Relaxed structures from a DFT study of these cases:
- the etch reaction CoCl2(s) + 2 H(Me2amd)(g) → Co(Me2amd)2(g) + 2 HCl(g) (Me2amd = N,N'-dimethylacetamidinate) of bulk CoCl2 (R-3m)
- the reaction Co* + 2 Cl* + 2 H(Me2amd)(g) → Co(Me2amd)2(g) + 2 HCl(g) (Me2amd = N,N'-dimethylacetamidinate) at the added Co atom (originally bonded to 4 Cl) on CoCl2(10-14) with one added CoCl2 unit
- the added Co atom (originally bonded to 4 Cl) carrying 1 Me2amd (the surface has 1 Cl fewer; Me2amd = N,N'-dimethylacetamidinate) on CoCl2(10-14) with one added CoCl2 unit
- the added Co atom (originally bonded to 4 Cl) carrying 2 Me2amd (the surface has 2 Cl fewer; Me2amd = N,N'-dimethylacetamidinate) on CoCl2(10-14) with one added CoCl2 unit
- the reaction Co* + 2 Cl* → CoCl2(g) at the added Co atom (originally bonded to 4 Cl) on CoCl2(10-14) with one added CoCl2 unit
- the reaction Co(Me2amd)* + Cl* + H(Me2amd)(g) → Co(Me2amd)2* + HCl(g) (Me2amd = N,N'-dimethylacetamidinate) at the added Co atom (originally bonded to 4 Cl) on CoCl2(10-14) with one added CoCl2 unit
- the reaction Co(Me2amd)2* → Co(Me2amd)2(g) (Me2amd = N,N'-dimethylacetamidinate) at the added Co atom (originally bonded to 4 Cl) on CoCl2(10-14) with one added CoCl2 unit

They can include metastable forms and reference structures, such as a clean host or a free molecule. Learned potentials proposed many of the starting structures, and made any amorphous part.

A slab (50 Cl and 25 Co atoms, net moment 75 μB), relaxed in r2SCAN+rVV10 with the first 18 atoms held:
75
Lattice="12.6963 0 0 4.9352 11.6979 0 0 0 30" pbc="T T F"
Cl 12.586 0.162 6.004
Cl 2.826 2.115 6
Cl 5.766 4.064 6.002
Cl 8.706 6.013 6.003
Cl 11.646 7.96 6.004
Cl 14.584 9.909 6.005
Cl 7.898 0.851 6.411
Cl 10.836 2.801 6.411
Cl 13.774 4.753 6.413
Cl 4.016 6.702 6.414
Cl 6.955 8.65 6.414
Cl 9.894 10.598 6.411
Co 10.335 0.365 6.519
Co 13.272 2.317 6.518
Co 3.514 4.268 6.518
Co 6.454 6.216 6.52
Co 9.395 8.165 6.52
Co 12.332 10.114 6.519
Co 7.786 1.017 8.818
Co 10.725 2.963 8.819
Co 13.667 4.914 8.823
Co 3.914 6.854 8.839
Co 6.845 8.813 8.822
Co 9.791 10.758 8.821
Cl 10.193 0.576 8.857
Cl 5.402 1.413 8.871
Cl 13.132 2.529 8.853
Cl 8.345 3.368 8.873
Cl 3.374 4.478 8.856
Cl 11.286 5.314 8.876
Cl 6.317 6.428 8.857
Cl 14.23 7.266 8.899
Cl 9.253 8.377 8.854
Cl 4.458 9.206 8.897
Cl 12.197 10.326 8.857
Cl 7.403 11.159 8.874
Cl 7.725 1.113 11.254
Co 5.344 1.511 11.32
Cl 2.938 1.938 11.306
Cl 10.664 3.052 11.259
Co 8.278 3.464 11.32
Cl 5.879 3.893 11.321
Cl 13.604 4.989 11.269
Co 11.22 5.394 11.324
Cl 8.823 5.845 11.308
Cl 3.857 6.943 11.293
Co 14.16 7.339 11.34
Cl 11.752 7.776 11.322
Cl 6.796 8.9 11.269
Co 4.416 9.304 11.337
Cl 9.727 10.85 11.259
Co 7.354 11.253 11.322
Cl 4.952 11.688 11.319
Cl 14.729 9.689 11.452
Co 12.605 0.181 13.661
Cl 5.254 1.636 13.722
Co 2.829 2.131 13.651
Cl 8.2 3.595 13.727
Co 5.771 4.055 13.681
Cl 11.114 5.518 13.738
Co 8.683 6.019 13.654
Co 11.62 7.946 13.663
Cl 7.278 11.397 13.736
Cl 13.997 7.403 13.776
Cl 4.421 9.478 13.777
Cl 10.23 0.483 13.901
Co 14.73 9.688 13.903
Cl 12.267 10.251 13.905
Cl 13.263 2.308 14.2
Cl 3.511 4.274 14.175
Cl 6.443 6.226 14.17
Cl 9.404 8.17 14.2
Co 13.484 11.572 15.5
Cl 14.661 9.799 16.258
Cl 7.538 1.392 16.594

A slab (4 C, 49 Cl, 25 Co, 9 H and 2 N atoms, net moment 75 μB), relaxed in r2SCAN+rVV10 with the first 18 atoms held:
89
Lattice="12.6963 0 0 4.9352 11.6979 0 0 0 30" pbc="T T F"
Cl 12.586 0.162 6.004
Cl 2.826 2.115 6
Cl 5.766 4.064 6.002
Cl 8.706 6.013 6.003
Cl 11.646 7.96 6.004
Cl 14.584 9.909 6.005
Cl 7.898 0.851 6.411
Cl 10.836 2.801 6.411
Cl 13.774 4.753 6.413
Cl 4.016 6.702 6.414
Cl 6.955 8.65 6.414
Cl 9.894 10.598 6.411
Co 10.335 0.365 6.519
Co 13.272 2.317 6.518
Co 3.514 4.268 6.518
Co 6.454 6.216 6.52
Co 9.395 8.165 6.52
Co 12.332 10.114 6.519
Co 7.801 1.004 8.815
Co 10.737 2.948 8.82
Co 13.67 4.914 8.823
Co 3.904 6.874 8.839
Co 6.836 8.817 8.835
Co 9.785 10.76 8.814
Cl 10.204 0.566 8.86
Cl 5.42 1.413 8.856
Cl 13.138 2.523 8.856
Cl 8.353 3.358 8.863
Cl 3.376 4.487 8.853
Cl 11.287 5.301 8.869
Cl 6.305 6.437 8.858
Cl 14.224 7.267 8.899
Cl 9.244 8.38 8.853
Cl 4.454 9.226 8.92
Cl 12.198 10.323 8.854
Cl 7.392 11.162 8.875
Cl 2.984 1.955 11.247
Cl 9.737 10.856 11.244
Cl 7.737 1.111 11.257
Co 5.368 1.506 11.297
Cl 10.663 3.046 11.263
Co 8.286 3.458 11.303
Cl 5.893 3.9 11.288
Cl 13.603 4.991 11.27
Co 11.218 5.382 11.312
Cl 8.809 5.832 11.292
Cl 3.841 6.95 11.292
Cl 11.73 7.748 11.273
Cl 6.789 8.908 11.285
Co 7.345 11.271 11.31
Co 14.148 7.341 11.355
Co 4.387 9.327 11.371
Cl 14.678 9.691 11.444
Cl 4.974 11.678 11.472
Co 2.865 2.199 13.564
Co 5.775 4.124 13.621
Co 8.691 6.052 13.626
Co 11.598 8.016 13.591
Cl 5.285 1.695 13.722
Cl 8.188 3.611 13.742
Cl 11.089 5.533 13.736
Cl 7.432 11.434 13.729
Cl 10.244 0.509 13.826
Cl 13.962 7.424 13.797
Cl 4.306 9.393 13.787
Co 14.552 9.804 13.896
Cl 12.221 10.191 13.935
Co 0.095 0.08 13.986
Cl 13.319 2.438 13.978
Cl 3.537 4.333 14.176
Cl 6.452 6.268 14.177
Cl 9.366 8.191 14.191
Co 10.86 0.023 15.942
H 5.996 9.705 15.902
N 5.178 11.622 16.032
Cl 14.614 9.898 16.347
H 11.755 3.656 16.518
C 6.064 10.576 16.549
H 7.109 10.895 16.566
C 12.889 1.11 16.728
N 11.674 1.582 16.814
H 2.313 1.353 16.865
H 1.37 2.844 17.053
C 1.403 1.779 17.283
C 11.388 2.932 17.254
H 10.311 3.054 17.342
H 5.767 10.281 17.56
H 11.846 3.152 18.222
H 1.435 1.672 18.371

A slab (4 C, 49 Cl, 25 Co, 9 H and 2 N atoms, net moment 75 μB), relaxed in r2SCAN+rVV10 with the first 18 atoms held:
89
Lattice="12.6963 0 0 4.9352 11.6979 0 0 0 30" pbc="T T F"
Cl 12.586 0.162 6.004
Cl 2.826 2.115 6
Cl 5.766 4.064 6.002
Cl 8.706 6.013 6.003
Cl 11.646 7.96 6.004
Cl 14.584 9.909 6.005
Cl 7.898 0.851 6.411
Cl 10.836 2.801 6.411
Cl 13.774 4.753 6.413
Cl 4.016 6.702 6.414
Cl 6.955 8.65 6.414
Cl 9.894 10.598 6.411
Co 10.335 0.365 6.519
Co 13.272 2.317 6.518
Co 3.514 4.268 6.518
Co 6.454 6.216 6.52
Co 9.395 8.165 6.52
Co 12.332 10.114 6.519
Co 7.805 0.994 8.821
Co 10.739 2.946 8.82
Cl 3.376 4.485 8.85
Co 13.668 4.919 8.814
Co 3.904 6.874 8.827
Co 6.841 8.822 8.838
Co 9.782 10.758 8.825
Cl 10.208 0.559 8.86
Cl 5.423 1.404 8.867
Cl 13.14 2.521 8.855
Cl 8.357 3.348 8.867
Cl 11.282 5.303 8.862
Cl 6.309 6.442 8.856
Cl 14.224 7.277 8.884
Cl 9.243 8.381 8.855
Cl 4.457 9.239 8.91
Cl 12.193 10.315 8.856
Cl 7.392 11.166 8.906
Cl 13.601 4.999 11.243
Cl 7.748 1.086 11.261
Co 5.384 1.493 11.31
Cl 3 1.957 11.252
Cl 10.676 3.041 11.259
Co 8.301 3.433 11.309
Cl 5.909 3.889 11.303
Co 11.213 5.388 11.302
Cl 8.805 5.82 11.292
Cl 3.847 6.944 11.255
Co 14.145 7.341 11.339
Cl 11.726 7.76 11.275
Cl 6.784 8.915 11.292
Co 4.378 9.341 11.334
Cl 9.729 10.849 11.271
Co 7.345 11.276 11.358
Cl 14.699 9.684 11.484
Cl 4.966 11.656 11.551
Co 2.899 2.258 13.564
Co 5.843 4.096 13.645
Co 8.737 6.036 13.627
Co 11.614 8.014 13.602
Cl 5.3 1.68 13.731
Cl 8.229 3.569 13.729
Cl 11.093 5.527 13.728
Cl 13.946 7.374 13.763
Cl 4.353 9.039 13.795
Cl 7.373 11.534 13.795
Cl 13.347 2.663 13.865
Cl 10.338 0.329 13.983
Co 12.703 0.435 14.002
Co 14.568 9.77 13.951
Cl 9.37 8.205 14.15
Cl 12.247 10.152 14.098
Cl 3.613 4.361 14.196
Cl 6.527 6.226 14.259
Co 16.93 10.097 15.818
N 12.753 0.286 16.043
H 11.265 1.743 16.157
H 8.027 9.469 16.369
Cl 14.879 9.468 16.373
N 6.045 10.121 16.637
C 6.104 11.42 16.641
C 12.15 1.442 16.714
H 12.833 2.294 16.745
H 2.256 1.554 16.814
H 3.246 0.078 16.897
H 6.88 8.24 16.9
C 7.165 9.283 17.016
C 2.295 0.53 17.183
H 11.846 1.184 17.733
H 7.459 9.456 18.055
H 2.257 0.554 18.276

A slab (4 C, 49 Cl, 25 Co, 9 H and 2 N atoms, net moment 75 μB), relaxed in r2SCAN+rVV10 with the first 18 atoms held:
89
Lattice="12.6963 0 0 4.9352 11.6979 0 0 0 30" pbc="T T F"
Cl 12.586 0.162 6.004
Cl 2.826 2.115 6
Cl 5.766 4.064 6.002
Cl 8.706 6.013 6.003
Cl 11.646 7.96 6.004
Cl 14.584 9.909 6.005
Cl 7.898 0.851 6.411
Cl 10.836 2.801 6.411
Cl 13.774 4.753 6.413
Cl 4.016 6.702 6.414
Cl 6.955 8.65 6.414
Cl 9.894 10.598 6.411
Co 10.335 0.365 6.519
Co 13.272 2.317 6.518
Co 3.514 4.268 6.518
Co 6.454 6.216 6.52
Co 9.395 8.165 6.52
Co 12.332 10.114 6.519
Co 7.789 1.014 8.818
Co 10.73 2.964 8.819
Co 13.669 4.911 8.828
Co 3.908 6.858 8.825
Co 6.853 8.813 8.824
Co 9.788 10.759 8.827
Cl 10.196 0.577 8.86
Cl 5.403 1.413 8.88
Cl 13.132 2.526 8.856
Cl 8.345 3.369 8.873
Cl 3.373 4.471 8.853
Cl 11.29 5.319 8.881
Cl 6.313 6.429 8.853
Cl 14.226 7.26 8.897
Cl 9.259 8.376 8.854
Cl 4.461 9.222 8.865
Cl 12.194 10.327 8.856
Cl 7.41 11.161 8.896
Cl 7.719 1.114 11.253
Co 5.348 1.507 11.328
Cl 2.953 1.933 11.325
Cl 10.665 3.068 11.254
Co 8.281 3.464 11.318
Cl 5.88 3.896 11.323
Cl 13.609 4.994 11.281
Co 11.224 5.407 11.328
Cl 8.817 5.844 11.324
Cl 3.86 6.936 11.257
Cl 11.763 7.778 11.326
Cl 6.801 8.887 11.256
Co 4.392 9.326 11.267
Cl 9.736 10.847 11.28
Co 14.173 7.337 11.358
Cl 14.688 9.68 11.42
Co 7.359 11.238 11.359
Cl 5 11.675 11.422
Cl 10.211 0.554 13.601
Cl 5.265 1.648 13.747
Co 2.785 2.119 13.652
Cl 8.2 3.587 13.74
Co 5.754 4.062 13.666
Cl 11.127 5.537 13.748
Co 8.712 6.025 13.666
Co 11.657 8.004 13.653
Cl 4.389 9.33 13.655
Cl 14.055 7.439 13.808
Cl 7.311 11.388 13.809
Co 12.597 0.021 13.905
Co 14.711 9.848 13.903
Cl 13.225 2.304 14.146
Cl 12.364 10.155 14.148
Cl 3.499 4.258 14.209
Cl 6.459 6.21 14.219
Cl 9.408 8.179 14.209
Co 10.289 0.443 15.861
N 15.233 10.052 16.032
N 17.145 11.32 16.032
H 0.933 1.071 16.486
H 13.347 9.307 16.487
C 16.489 10.234 16.489
H 14.626 8.098 16.632
H 6.484 11.121 16.635
C 0.68 0.064 16.807
C 14.374 9.147 16.807
H 3.989 8.332 17.43
H 5.469 9.315 17.431
Cl 9.54 1.61 17.478
C 4.386 9.34 17.523
H 0.458 0.089 17.876
H 14.438 9.36 17.876
H 4.143 9.704 18.526

A slab (4 C, 49 Cl, 25 Co, 9 H and 2 N atoms, net moment 73 μB), relaxed in r2SCAN+rVV10 with the first 18 atoms held:
89
Lattice="12.6963 0 0 4.9352 11.6979 0 0 0 30" pbc="T T F"
Cl 12.586 0.162 6.004
Cl 2.826 2.115 6
Cl 5.766 4.064 6.002
Cl 8.706 6.013 6.003
Cl 11.646 7.96 6.004
Cl 14.584 9.909 6.005
Cl 7.898 0.851 6.411
Cl 10.836 2.801 6.411
Cl 13.774 4.753 6.413
Cl 4.016 6.702 6.414
Cl 6.955 8.65 6.414
Cl 9.894 10.598 6.411
Co 10.335 0.365 6.519
Co 13.272 2.317 6.518
Co 3.514 4.268 6.518
Co 6.454 6.216 6.52
Co 9.395 8.165 6.52
Co 12.332 10.114 6.519
Co 7.81 0.991 8.819
Co 10.739 2.944 8.819
Co 13.668 4.918 8.816
Co 3.904 6.884 8.84
Co 6.833 8.819 8.838
Co 9.786 10.754 8.817
Cl 10.21 0.558 8.86
Cl 5.432 1.402 8.855
Cl 13.138 2.52 8.854
Cl 8.356 3.348 8.863
Cl 3.375 4.496 8.852
Cl 11.282 5.3 8.861
Cl 6.303 6.441 8.858
Cl 14.224 7.286 8.897
Cl 9.241 8.376 8.852
Cl 4.45 9.238 8.935
Cl 12.201 10.312 8.855
Cl 7.389 11.161 8.887
Cl 3.008 1.946 11.225
Cl 13.599 4.991 11.241
Cl 9.743 10.842 11.245
Cl 7.755 1.09 11.263
Co 5.386 1.49 11.293
Cl 10.668 3.035 11.261
Co 8.295 3.444 11.3
Cl 5.905 3.89 11.286
Co 11.215 5.378 11.301
Cl 8.808 5.825 11.295
Cl 3.84 6.967 11.29
Co 14.138 7.349 11.339
Cl 11.719 7.753 11.28
Cl 6.79 8.91 11.288
Co 7.348 11.269 11.325
Co 4.391 9.347 11.386
Cl 4.956 11.675 11.522
Cl 14.697 9.714 11.552
Co 2.862 2.199 13.537
Co 5.779 4.076 13.624
Co 8.684 6.003 13.633
Co 11.569 7.944 13.613
Cl 5.302 1.672 13.714
Cl 8.203 3.576 13.733
Cl 11.08 5.505 13.728
Cl 13.945 7.319 13.74
Cl 7.455 11.445 13.74
Cl 13.317 2.489 13.826
Cl 4.425 9.329 13.846
Co 0.127 0.155 14.011
Co 14.511 9.681 13.984
Cl 12.2 10.094 14.065
Cl 3.55 4.311 14.184
Cl 6.449 6.218 14.204
Cl 9.332 8.148 14.219
Cl 10.32 0.313 14.433
Co 16.436 10.716 15.883
N 0.306 0.209 16.038
H 12.082 2.071 16.27
Cl 14.759 9.332 16.327
H 5.411 7.877 16.438
H 8.01 10.425 16.546
C 5.956 10.909 16.722
C 12.818 1.459 16.784
H 1.054 2.029 16.823
N 5.169 9.896 16.821
H 2.761 0.376 17.083
C 7.363 11.042 17.176
C 5.488 8.57 17.278
H 6.497 8.521 17.691
H 12.477 1.261 17.807
H 4.762 8.264 18.033
H 7.483 10.714 18.209

A slab (4 C, 49 Cl, 25 Co, 9 H and 2 N atoms, net moment 73 μB), relaxed in r2SCAN+rVV10 with the first 18 atoms held:
89
Lattice="12.6963 0 0 4.9352 11.6979 0 0 0 30" pbc="T T F"
Cl 12.586 0.162 6.004
Cl 2.826 2.115 6
Cl 5.766 4.064 6.002
Cl 8.706 6.013 6.003
Cl 11.646 7.96 6.004
Cl 14.584 9.909 6.005
Cl 7.898 0.851 6.411
Cl 10.836 2.801 6.411
Cl 13.774 4.753 6.413
Cl 4.016 6.702 6.414
Cl 6.955 8.65 6.414
Cl 9.894 10.598 6.411
Co 10.335 0.365 6.519
Co 13.272 2.317 6.518
Co 3.514 4.268 6.518
Co 6.454 6.216 6.52
Co 9.395 8.165 6.52
Co 12.332 10.114 6.519
Co 7.794 1.002 8.819
Co 10.732 2.966 8.824
Co 13.663 4.918 8.838
Co 3.9 6.868 8.825
Co 6.853 8.806 8.823
Co 9.794 10.751 8.822
Cl 10.198 0.578 8.854
Cl 5.411 1.406 8.867
Cl 13.134 2.533 8.855
Cl 8.345 3.355 8.862
Cl 3.367 4.485 8.855
Cl 11.288 5.318 8.903
Cl 6.309 6.428 8.853
Cl 14.208 7.27 8.902
Cl 9.261 8.372 8.857
Cl 4.468 9.214 8.88
Cl 12.197 10.317 8.858
Cl 7.412 11.156 8.875
Cl 7.724 1.099 11.266
Co 5.341 1.505 11.306
Cl 2.942 1.935 11.297
Cl 10.659 3.04 11.267
Co 8.275 3.452 11.296
Cl 5.863 3.882 11.277
Cl 13.605 5.007 11.292
Cl 8.803 5.819 11.275
Cl 3.852 6.956 11.265
Co 14.157 7.377 11.345
Cl 6.801 8.898 11.265
Co 4.421 9.302 11.328
Cl 14.725 9.765 11.332
Cl 9.737 10.851 11.267
Co 7.36 11.245 11.32
Cl 4.963 11.687 11.305
Co 11.214 5.397 11.362
Cl 11.761 7.757 11.474
Co 12.612 0.156 13.642
Co 2.807 2.14 13.632
Co 5.724 4.107 13.609
Co 8.666 6.063 13.604
Cl 5.24 1.66 13.732
Cl 8.147 3.606 13.705
Cl 14.16 7.538 13.743
Cl 4.367 9.442 13.742
Co 14.577 9.909 13.688
Cl 7.28 11.398 13.741
Cl 11.048 5.445 13.782
Co 11.663 7.822 13.939
Cl 9.331 8.202 14.047
Cl 12.267 10.238 14.075
Cl 10.37 0.35 14.205
Cl 13.261 2.317 14.184
Cl 3.481 4.293 14.157
Cl 6.416 6.242 14.159
H 7.721 1.329 15.247
C 8.011 1.358 16.294
Cl 12.049 7.837 16.265
Co 12.687 9.952 16.285
H 9.005 1.811 16.353
N 7.968 0.022 16.824
H 7.295 2.002 16.818
C 13.541 11.316 17.926
N 13.286 10.026 18.096
H 10.445 0.63 18.239
H 15.109 9.018 18.508
C 9.495 0.475 18.757
H 9.044 1.457 18.907
H 13.618 8.165 18.929
C 14.093 9.144 18.902
H 9.699 0.02 19.723
H 14.166 9.512 19.929

A slab (4 C, 49 Cl, 25 Co, 9 H and 2 N atoms, net moment 73 μB), relaxed in r2SCAN+rVV10 with the first 18 atoms held:
89
Lattice="12.6963 0 0 4.9352 11.6979 0 0 0 30" pbc="T T F"
Cl 12.586 0.162 6.004
Cl 2.826 2.115 6
Cl 5.766 4.064 6.002
Cl 8.706 6.013 6.003
Cl 11.646 7.96 6.004
Cl 14.584 9.909 6.005
Cl 7.898 0.851 6.411
Cl 10.836 2.801 6.411
Cl 13.774 4.753 6.413
Cl 4.016 6.702 6.414
Cl 6.955 8.65 6.414
Cl 9.894 10.598 6.411
Co 10.335 0.365 6.519
Co 13.272 2.317 6.518
Co 3.514 4.268 6.518
Co 6.454 6.216 6.52
Co 9.395 8.165 6.52
Co 12.332 10.114 6.519
Co 7.786 1.019 8.81
Co 10.729 2.957 8.817
Co 13.668 4.915 8.827
Co 3.914 6.854 8.849
Co 6.845 8.81 8.827
Co 9.79 10.759 8.816
Cl 10.192 0.575 8.856
Cl 5.4 1.418 8.866
Cl 13.135 2.529 8.853
Cl 8.345 3.372 8.865
Cl 3.376 4.476 8.856
Cl 11.286 5.31 8.875
Cl 6.316 6.425 8.858
Cl 14.235 7.259 8.914
Cl 9.252 8.376 8.854
Cl 4.465 9.199 8.914
Cl 12.196 10.328 8.856
Cl 7.405 11.158 8.874
Cl 7.718 1.122 11.24
Co 5.345 1.515 11.312
Cl 2.949 1.951 11.317
Cl 10.658 3.05 11.252
Co 8.275 3.463 11.31
Cl 5.875 3.898 11.314
Cl 13.604 4.984 11.279
Co 11.218 5.386 11.32
Cl 8.807 5.838 11.317
Cl 3.863 6.93 11.315
Cl 11.736 7.757 11.303
Cl 6.806 8.898 11.28
Cl 9.732 10.858 11.252
Co 7.362 11.253 11.319
Cl 4.977 11.696 11.303
Co 14.162 7.332 11.372
Co 4.426 9.295 11.373
Cl 14.745 9.665 11.426
Co 12.535 0.165 13.631
Co 11.661 8.009 13.631
Cl 10.186 0.525 13.71
Cl 5.277 1.641 13.736
Co 2.816 2.103 13.659
Cl 8.187 3.572 13.735
Co 5.759 4.074 13.655
Cl 11.105 5.496 13.73
Co 8.718 6.018 13.659
Cl 12.242 10.314 13.71
Cl 7.305 11.399 13.729
Cl 13.962 7.426 13.809
Cl 4.418 9.516 13.809
Co 14.65 9.81 13.882
Cl 3.506 4.247 14.206
Cl 6.474 6.217 14.204
Cl 13.251 2.259 14.257
Cl 9.454 8.163 14.257
Co 13.414 11.672 15.178
H 10.664 2.322 16.192
Cl 14.608 9.874 16.204
H 10.394 10.585 16.188
N 7.08 0.142 16.476
N 8.872 1.325 16.477
C 10.135 1.796 16.986
C 11.087 10.862 16.983
C 7.896 0.853 17.249
H 10.767 0.971 17.338
H 11.597 9.956 17.33
H 9.986 2.492 17.816
H 10.506 11.27 17.815
C 7.795 1.004 18.725
H 6.758 0.965 19.054
H 8.239 1.941 19.056
H 8.335 0.185 19.208

A slab (4 C, 49 Cl, 25 Co, 9 H and 2 N atoms, net moment 75 μB), relaxed in r2SCAN+rVV10 with the first 18 atoms held:
89
Lattice="12.6963 0 0 4.9352 11.6979 0 0 0 30" pbc="T T F"
Cl 12.586 0.162 6.004
Cl 2.826 2.115 6
Cl 5.766 4.064 6.002
Cl 8.706 6.013 6.003
Cl 11.646 7.96 6.004
Cl 14.584 9.909 6.005
Cl 7.898 0.851 6.411
Cl 10.836 2.801 6.411
Cl 13.774 4.753 6.413
Cl 4.016 6.702 6.414
Cl 6.955 8.65 6.414
Cl 9.894 10.598 6.411
Co 10.335 0.365 6.519
Co 13.272 2.317 6.518
Co 3.514 4.268 6.518
Co 6.454 6.216 6.52
Co 9.395 8.165 6.52
Co 12.332 10.114 6.519
Co 7.802 1.005 8.816
Co 10.736 2.949 8.82
Co 13.67 4.914 8.823
Co 3.905 6.873 8.839
Co 6.835 8.817 8.835
Co 9.787 10.759 8.814
Cl 10.204 0.567 8.86
Cl 5.421 1.413 8.854
Cl 13.137 2.523 8.856
Cl 8.354 3.36 8.863
Cl 3.376 4.487 8.853
Cl 11.287 5.301 8.87
Cl 6.305 6.437 8.858
Cl 14.224 7.267 8.898
Cl 9.243 8.379 8.853
Cl 4.454 9.226 8.92
Cl 12.198 10.322 8.854
Cl 7.391 11.162 8.876
Cl 2.986 1.955 11.245
Cl 9.739 10.856 11.241
Cl 7.737 1.112 11.257
Co 5.369 1.506 11.295
Cl 10.661 3.046 11.263
Co 8.285 3.461 11.302
Cl 5.893 3.902 11.289
Cl 13.603 4.993 11.271
Co 11.219 5.381 11.315
Cl 8.81 5.835 11.294
Cl 3.839 6.951 11.293
Cl 11.73 7.749 11.273
Cl 6.789 8.906 11.284
Co 7.346 11.268 11.31
Co 14.147 7.342 11.353
Co 4.388 9.328 11.371
Cl 14.679 9.691 11.445
Cl 4.975 11.677 11.474
Co 2.864 2.195 13.564
Co 5.775 4.121 13.623
Co 8.69 6.053 13.628
Co 11.597 8.018 13.592
Cl 5.286 1.693 13.72
Cl 8.188 3.612 13.742
Cl 11.087 5.535 13.738
Cl 7.433 11.432 13.725
Cl 10.243 0.506 13.827
Cl 13.962 7.426 13.8
Cl 4.31 9.392 13.787
Co 14.553 9.802 13.896
Cl 12.223 10.191 13.932
Co 0.099 0.076 13.99
Cl 13.316 2.434 13.971
Cl 3.536 4.327 14.18
Cl 6.452 6.267 14.179
Cl 9.366 8.192 14.196
Co 10.875 0.02 15.937
H 6.011 9.701 15.903
N 5.195 11.62 16.031
Cl 14.624 9.898 16.344
H 11.719 3.646 16.478
C 6.083 10.575 16.547
H 7.129 10.893 16.556
C 12.903 1.109 16.724
N 11.686 1.578 16.811
H 2.327 1.34 16.881
H 1.394 2.843 17
C 11.397 2.93 17.241
C 1.415 1.787 17.271
H 10.324 3.035 17.377
H 5.792 10.283 17.56
H 11.895 3.172 18.184
H 1.433 1.722 18.362

A slab (8 C, 48 Cl, 25 Co, 18 H and 4 N atoms, net moment 75 μB), relaxed in r2SCAN+rVV10 with the first 18 atoms held:
103
Lattice="12.6963 0 0 4.9352 11.6979 0 0 0 30" pbc="T T F"
Cl 12.586 0.162 6.004
Cl 2.826 2.115 6
Cl 5.766 4.064 6.002
Cl 8.706 6.013 6.003
Cl 11.646 7.96 6.004
Cl 14.584 9.909 6.005
Cl 7.898 0.851 6.411
Cl 10.836 2.801 6.411
Cl 13.774 4.753 6.413
Cl 4.016 6.702 6.414
Cl 6.955 8.65 6.414
Cl 9.894 10.598 6.411
Co 10.335 0.365 6.519
Co 13.272 2.317 6.518
Co 3.514 4.268 6.518
Co 6.454 6.216 6.52
Co 9.395 8.165 6.52
Co 12.332 10.114 6.519
Co 7.798 1.006 8.816
Co 10.733 2.951 8.817
Co 13.669 4.918 8.819
Co 3.907 6.87 8.836
Co 6.842 8.817 8.835
Co 9.782 10.761 8.818
Cl 10.201 0.57 8.86
Cl 5.417 1.413 8.864
Cl 13.135 2.527 8.856
Cl 8.348 3.362 8.866
Cl 3.375 4.484 8.853
Cl 11.283 5.305 8.867
Cl 6.309 6.434 8.857
Cl 14.226 7.27 8.889
Cl 9.247 8.379 8.853
Cl 4.461 9.221 8.905
Cl 12.192 10.325 8.856
Cl 7.398 11.162 8.886
Cl 7.734 1.115 11.256
Co 5.369 1.503 11.307
Cl 2.992 1.959 11.259
Cl 10.657 3.052 11.257
Co 8.283 3.46 11.306
Cl 5.892 3.905 11.311
Cl 13.605 5.005 11.264
Co 11.221 5.38 11.311
Cl 8.803 5.834 11.312
Cl 3.843 6.943 11.286
Co 14.151 7.36 11.339
Cl 11.721 7.748 11.259
Cl 6.8 8.903 11.285
Co 4.391 9.326 11.346
Cl 9.727 10.857 11.261
Co 7.344 11.267 11.335
Cl 14.691 9.688 11.435
Cl 4.991 11.672 11.438
Co 2.785 2.192 13.566
Co 5.756 4.093 13.644
Co 8.688 6.036 13.645
Co 11.592 8.037 13.564
Cl 10.262 0.499 13.678
Cl 5.278 1.685 13.733
Cl 11.088 5.537 13.734
Cl 8.193 3.593 13.76
Cl 13.95 7.422 13.795
Cl 4.348 9.376 13.751
Cl 7.371 11.471 13.788
Cl 13.244 2.473 13.9
Cl 12.2 10.213 13.878
Co 12.671 0.096 13.976
Co 14.611 9.818 13.965
Cl 3.518 4.298 14.231
Cl 6.449 6.232 14.227
Cl 9.371 8.177 14.235
Co 10.425 0.213 15.943
H 16.19 8.331 16.033
H 5.713 9.75 15.988
N 14.708 9.805 16.014
N 17.594 11.676 16.009
H 6.573 0.398 16.242
H 11.722 3.798 16.277
C 12.652 1.2 16.633
H 14.631 7.751 16.6
C 15.309 8.61 16.607
C 13.567 10.279 16.617
C 5.769 10.655 16.59
H 6.819 10.965 16.614
N 13.51 11.579 16.619
H 2.082 1.41 16.744
N 11.471 1.746 16.651
H 12.563 8.393 16.721
H 7.581 1.676 16.924
C 7.371 0.608 16.962
H 13.869 2.902 17.028
C 11.253 3.132 17.01
H 10.183 3.333 17.007
H 11.527 9.802 17
C 1.186 1.826 17.203
C 12.515 9.38 17.179
H 15.616 8.8 17.642
H 5.457 10.41 17.612
H 7.013 0.362 17.967
H 11.647 3.367 18.003
H 1.244 1.657 18.282
H 12.645 9.261 18.259
